Relaxed surfaces of SrRh2Bi2 (P4/nmm)

Miller indices refer to the conventional cell with roughly a = 4.8 Å, c = 10.8 Å. A slab's termination, or an adsorbate's site, needn't be the most stable one. Unless it was free, the lattice is the bulk crystal's, which may come from another functional.

A (100) slab (24 Bi, 24 Rh and 12 Sr atoms), relaxed in r2SCAN with the first 20 atoms held:
60
Lattice="4.7285 0 0 0 21.5966 0 0 0 27.2212" pbc="T T F"
Rh 1.182 0 12.428
Bi 3.546 1.36 12.428
Rh 3.546 4.034 12.428
Bi 1.182 5.399 12.428
Sr 3.546 8.158 12.428
Rh 1.182 10.798 12.428
Bi 3.546 12.158 12.428
Rh 3.546 14.833 12.428
Bi 1.182 16.197 12.428
Sr 3.546 18.956 12.428
Rh 3.546 0 14.793
Sr 1.182 2.64 14.793
Bi 3.546 5.399 14.793
Rh 1.182 6.764 14.793
Bi 1.182 9.438 14.793
Rh 3.546 10.798 14.793
Sr 1.182 13.439 14.793
Bi 3.546 16.197 14.793
Rh 1.182 17.562 14.793
Bi 1.182 20.237 14.793
Bi 1.182 5.138 7.382
Bi 1.182 15.936 7.382
Bi 3.546 1.076 7.597
Bi 3.546 11.874 7.597
Rh 3.546 3.819 7.748
Rh 3.546 14.618 7.748
Sr 3.546 8.179 7.941
Sr 3.546 18.977 7.941
Rh 1.182 0.039 8.293
Rh 1.182 10.838 8.293
Rh 1.182 6.565 9.803
Rh 1.182 17.363 9.803
Sr 1.182 2.566 9.992
Bi 3.546 5.269 9.968
Sr 1.182 13.365 9.992
Bi 3.546 16.067 9.968
Rh 3.546 10.67 10.154
Rh 3.546 21.468 10.154
Bi 1.182 9.222 10.288
Bi 1.182 20.02 10.288
Bi 3.546 1.577 16.933
Bi 3.546 12.375 16.933
Rh 1.182 0.128 17.068
Rh 1.182 10.927 17.068
Sr 3.546 8.232 17.229
Sr 3.546 19.03 17.229
Bi 1.182 5.529 17.253
Bi 1.182 16.328 17.253
Rh 3.546 4.234 17.418
Rh 3.546 15.032 17.418
Rh 3.546 10.759 18.929
Rh 3.546 21.557 18.929
Sr 1.182 2.62 19.28
Sr 1.182 13.418 19.28
Rh 1.182 6.979 19.473
Rh 1.182 17.777 19.473
Bi 1.182 9.723 19.624
Bi 1.182 20.521 19.624
Bi 3.546 5.66 19.839
Bi 3.546 16.459 19.839

A (101) slab (24 Bi, 24 Rh and 12 Sr atoms), relaxed in r2SCAN with the first 24 atoms held:
60
Lattice="4.7285 0 0 0 23.5764 0 0 0 28.4418" pbc="T T F"
Sr 3.546 10.888 12.031
Sr 3.546 22.676 12.031
Sr 1.182 5.102 12.079
Sr 1.182 16.89 12.079
Bi 1.182 1.627 13.138
Rh 3.546 7.521 13.138
Bi 1.182 13.415 13.138
Rh 3.546 19.309 13.138
Rh 3.546 2.877 13.686
Bi 1.182 8.766 13.684
Rh 3.546 14.665 13.686
Bi 1.182 20.555 13.684
Bi 3.546 5.327 14.758
Rh 1.182 11.216 14.756
Bi 3.546 17.115 14.758
Rh 1.182 23.005 14.756
Bi 3.546 0.678 15.304
Rh 1.182 6.572 15.304
Bi 3.546 12.466 15.304
Rh 1.182 18.361 15.304
Sr 1.182 3.206 16.41
Sr 3.546 8.991 16.363
Sr 1.182 14.994 16.41
Sr 3.546 20.779 16.363
Sr 3.546 1.193 8.109
Sr 1.182 7.212 8.146
Bi 1.182 3.714 8.283
Bi 1.182 15.399 8.749
Rh 3.546 4.787 9.091
Bi 1.182 10.608 9.256
Bi 1.182 22.585 9.335
Rh 3.546 9.327 9.411
Rh 3.546 21.42 9.446
Rh 3.546 16.53 9.527
Rh 1.182 1.64 10.288
Rh 1.182 13.11 10.375
Bi 3.546 19.024 10.446
Bi 3.546 7.007 10.562
Bi 3.546 14.29 10.908
Bi 3.546 2.799 10.958
Rh 1.182 8.397 11.017
Rh 1.182 20.311 11.022
Rh 3.546 5.696 17.425
Rh 3.546 17.358 17.42
Bi 1.182 11.294 17.484
Bi 1.182 23.379 17.534
Bi 1.182 7.086 17.88
Bi 1.182 18.646 17.996
Rh 3.546 0.983 18.067
Rh 3.546 12.453 18.154
Rh 1.182 21.139 18.915
Rh 1.182 4.766 19.031
Rh 1.182 16.25 18.996
Bi 3.546 15.085 19.107
Bi 3.546 3.485 19.185
Rh 1.182 9.306 19.351
Bi 3.546 22.27 19.693
Bi 3.546 10.379 20.158
Sr 3.546 6.882 20.296
Sr 1.182 12.9 20.333

A (103) slab (32 Bi, 32 Rh and 16 Sr atoms), relaxed in r2SCAN with the first 40 atoms held:
80
Lattice="4.7285 0 0 0 35.6555 0 0 0 25.4242" pbc="T T F"
Bi 1.182 7.973 10.564
Rh 3.546 16.887 10.564
Bi 1.182 25.801 10.564
Rh 3.546 34.715 10.564
Rh 1.182 5.265 10.91
Bi 3.546 14.182 10.914
Rh 1.182 23.093 10.91
Bi 3.546 32.01 10.914
Sr 3.546 2.54 11.233
Sr 3.546 20.368 11.233
Sr 1.182 11.526 11.327
Sr 1.182 29.353 11.327
Rh 3.546 8.8 11.65
Bi 1.182 17.711 11.646
Rh 3.546 26.628 11.65
Bi 1.182 35.539 11.646
Bi 3.546 6.092 11.996
Rh 1.182 15.006 11.996
Bi 3.546 23.92 11.996
Rh 1.182 32.834 11.996
Bi 1.182 4.211 13.428
Rh 3.546 13.125 13.428
Bi 1.182 22.039 13.428
Rh 3.546 30.953 13.428
Rh 1.182 1.503 13.774
Bi 3.546 10.42 13.778
Rh 1.182 19.331 13.774
Bi 3.546 28.248 13.778
Sr 3.546 16.605 14.097
Sr 3.546 34.433 14.097
Sr 1.182 7.763 14.191
Sr 1.182 25.591 14.191
Rh 3.546 5.038 14.514
Bi 1.182 13.948 14.51
Rh 3.546 22.865 14.514
Bi 1.182 31.776 14.51
Bi 3.546 2.33 14.86
Rh 1.182 11.244 14.86
Bi 3.546 20.157 14.86
Rh 1.182 29.071 14.86
Bi 1.182 11.95 7.525
Bi 1.182 29.777 7.525
Bi 3.546 17.792 8.016
Bi 3.546 35.62 8.016
Rh 1.182 9.284 8.226
Rh 1.182 27.112 8.226
Rh 3.546 2.529 8.316
Rh 3.546 20.357 8.316
Sr 3.546 6.332 8.574
Sr 1.182 15.228 8.626
Sr 3.546 24.16 8.574
Sr 1.182 33.056 8.626
Bi 1.182 3.616 8.723
Rh 3.546 12.657 8.739
Bi 1.182 21.444 8.723
Rh 3.546 30.485 8.739
Rh 1.182 0.785 9.139
Bi 3.546 9.989 9.136
Rh 1.182 18.613 9.139
Bi 3.546 27.817 9.136
Bi 1.182 0.314 16.288
Rh 3.546 9.517 16.285
Bi 1.182 18.141 16.288
Rh 3.546 27.345 16.285
Bi 3.546 6.687 16.701
Rh 1.182 15.473 16.685
Bi 3.546 24.515 16.701
Rh 1.182 33.301 16.685
Sr 3.546 12.903 16.798
Sr 3.546 30.73 16.798
Sr 1.182 3.971 16.851
Sr 1.182 21.799 16.851
Rh 1.182 7.774 17.108
Rh 1.182 25.601 17.108
Rh 3.546 1.019 17.198
Rh 3.546 18.846 17.198
Bi 1.182 10.338 17.408
Bi 1.182 28.166 17.408
Bi 3.546 16.181 17.899
Bi 3.546 34.009 17.899

A (102) slab (24 Bi, 24 Rh and 12 Sr atoms), relaxed in r2SCAN with the first 24 atoms held:
60
Lattice="4.7285 0 0 0 28.708 0 0 0 27.8501" pbc="T T F"
Rh 1.182 2.256 12.137
Rh 1.182 16.61 12.137
Rh 3.546 5.867 12.156
Rh 3.546 20.221 12.156
Bi 3.546 3.283 13.036
Rh 3.546 10.46 13.036
Sr 3.546 14.004 12.997
Bi 3.546 17.637 13.036
Rh 3.546 24.814 13.036
Sr 3.546 28.358 12.997
Bi 3.546 7.879 13.918
Bi 1.182 11.483 13.932
Bi 3.546 22.233 13.918
Bi 1.182 25.837 13.932
Bi 1.182 1.725 14.814
Rh 1.182 8.902 14.814
Bi 1.182 16.079 14.814
Rh 1.182 23.256 14.814
Sr 1.182 5.358 14.853
Sr 1.182 19.712 14.853
Rh 3.546 2.752 15.713
Rh 1.182 13.495 15.694
Rh 3.546 17.106 15.713
Rh 1.182 27.849 15.694
Bi 1.182 22.627 7.386
Sr 1.182 26.063 8.165
Rh 3.546 23.537 8.363
Rh 1.182 20.193 8.678
Bi 3.546 21.004 9.454
Sr 3.546 17.207 9.665
Rh 3.546 27.682 10.024
Rh 3.546 13.386 10.159
Bi 1.182 0.245 10.272
Bi 3.546 10.802 10.349
Bi 1.182 14.541 10.337
Bi 3.546 25.132 10.451
Bi 1.182 4.891 11.138
Bi 1.182 19.236 11.213
Rh 1.182 11.846 11.301
Sr 1.182 22.754 11.319
Rh 1.182 26.321 11.281
Sr 1.182 8.387 11.448
Sr 3.546 10.975 16.402
Rh 3.546 7.516 16.549
Sr 3.546 25.316 16.531
Bi 3.546 0.127 16.637
Rh 3.546 21.749 16.569
Bi 3.546 14.471 16.712
Bi 1.182 22.938 17.399
Bi 3.546 4.821 17.513
Bi 1.182 8.56 17.501
Bi 3.546 19.117 17.578
Rh 1.182 5.976 17.691
Rh 1.182 20.388 17.826
Sr 1.182 2.155 18.185
Bi 1.182 27.066 18.396
Rh 3.546 27.877 19.172
Rh 1.182 24.533 19.487
Sr 3.546 22.008 19.685
Bi 3.546 25.443 20.464
